Relaxed structures: KTaO3/LaScO3 on BaSn0.5Ge0.5O3(001)

Each layer is strained to the substrate's lattice, and an alloy is one ordered cell. In a superlattice, the layers' middles were held while the interfaces relaxed.

Bulk KTaO3, strained in its (001) plane, started from a⁻a⁻c⁻ tilts (KTaO3), relaxed in r2SCAN:
{"group": "P4/mmm", "cell": {"a": 4.025, "c": 3.978}, "sites": [["K", "1d", 0.5, 0.5, 0.5], ["O", "1b", 0, 0, 0.5], ["O", "2f", 0, 0.5, 0], ["Ta", "1a", 0, 0, 0]]}

A superlattice of the two layers (11 K, 13 La, 72 O, 13 Sc and 11 Ta atoms), relaxed in r2SCAN:
120
Lattice="5.692 0 0 0 5.692 0 0 0 48.3535" pbc="T T T"
Ta 5.643 0.024 0.014
O 4.227 1.307 0.004
O 0.135 0.01 1.944
K 5.675 2.828 2.003
O 2.745 2.869 2.047
K 2.864 5.664 2.003
O 4.277 1.432 3.944
Ta 2.845 2.768 3.949
O 4.289 4.296 3.946
O 1.423 1.427 4.017
O 1.416 4.292 4.02
Ta 0.02 5.622 4.008
O 5.677 0.008 5.967
K 5.691 2.827 5.974
O 2.861 2.857 5.984
K 2.855 5.673 5.974
Ta 0 0 7.956
O 1.423 1.423 7.956
O 4.269 1.423 7.956
Ta 2.846 2.846 7.956
O 1.423 4.269 7.956
O 4.269 4.269 7.956
O 0 0 9.945
K 2.846 0 9.945
K 0 2.846 9.945
O 2.846 2.846 9.945
Ta 0 0 11.934
O 1.423 1.423 11.934
O 4.269 1.423 11.934
Ta 2.846 2.846 11.934
O 1.423 4.269 11.934
O 4.269 4.269 11.934
O 0 0 13.923
K 2.846 0 13.923
K 0 2.846 13.923
O 2.846 2.846 13.923
Ta 0.001 0.082 15.907
O 1.411 1.408 15.892
O 4.27 1.408 15.928
Ta 2.837 2.928 15.905
O 1.42 4.253 15.892
O 4.256 4.253 15.93
K 2.834 0.051 17.866
O 2.768 2.826 17.894
K 0 2.892 17.879
O 0.055 5.674 17.895
O 4.254 1.406 19.784
O 4.253 4.28 19.796
Ta 5.663 0.096 19.896
Ta 2.867 2.961 19.89
O 1.445 1.38 20.033
O 1.466 4.311 20.028
O 3.062 2.745 21.791
O 5.381 5.665 21.807
K 0.028 2.935 21.958
La 2.838 0.229 22.065
O 1.815 4.585 23.609
O 1.347 1.542 23.661
Sc 2.847 2.85 23.959
Sc 0.08 5.648 23.951
O 4.081 1.16 24.196
O 4.525 4.04 24.384
La 5.664 2.621 25.945
La 2.923 5.489 25.922
O 0.541 0.131 25.976
O 2.326 3.012 25.969
O 4.036 1.171 27.546
O 4.547 3.998 27.579
Sc 2.867 2.852 27.996
Sc 0.009 5.688 27.994
O 1.188 1.678 28.413
O 1.689 4.524 28.424
La 2.792 0.224 30.025
O 3.406 2.677 30.031
La 0.066 3.069 30.016
O 5.143 5.53 30.03
O 1.17 1.681 31.637
O 1.676 4.527 31.637
Sc 0 0 32.061
Sc 2.846 2.846 32.061
O 4.016 1.165 32.486
O 4.522 4.011 32.486
O 0.551 0.165 34.098
La 5.635 2.623 34.098
O 2.295 3.011 34.098
La 2.903 5.469 34.098
O 4.016 1.165 35.71
O 4.522 4.011 35.71
Sc 0 0 36.134
Sc 2.846 2.846 36.134
O 1.17 1.681 36.559
O 1.676 4.527 36.559
La 2.789 0.223 38.171
O 3.397 2.681 38.171
La 0.057 3.069 38.171
O 5.141 5.527 38.171
O 1.17 1.681 39.784
O 1.673 4.528 39.782
Sc 5.687 0.001 40.197
Sc 2.848 2.847 40.198
O 4.017 1.169 40.635
O 4.518 4.015 40.637
O 0.54 0.163 42.232
La 5.637 2.618 42.242
O 2.3 3.013 42.229
La 2.896 5.465 42.239
O 3.979 1.125 43.895
O 4.559 3.972 43.914
Sc 2.817 2.84 44.261
Sc 0.022 5.683 44.252
O 1.113 1.727 44.643
O 1.728 4.581 44.642
La 2.83 0.178 46.301
O 3.285 2.712 46.27
La 5.663 2.993 46.309
O 5.264 5.612 46.295
O 1.294 1.463 47.916
O 1.456 4.41 47.908
Sc 2.85 2.885 48.345
O 4.41 4.215 48.343
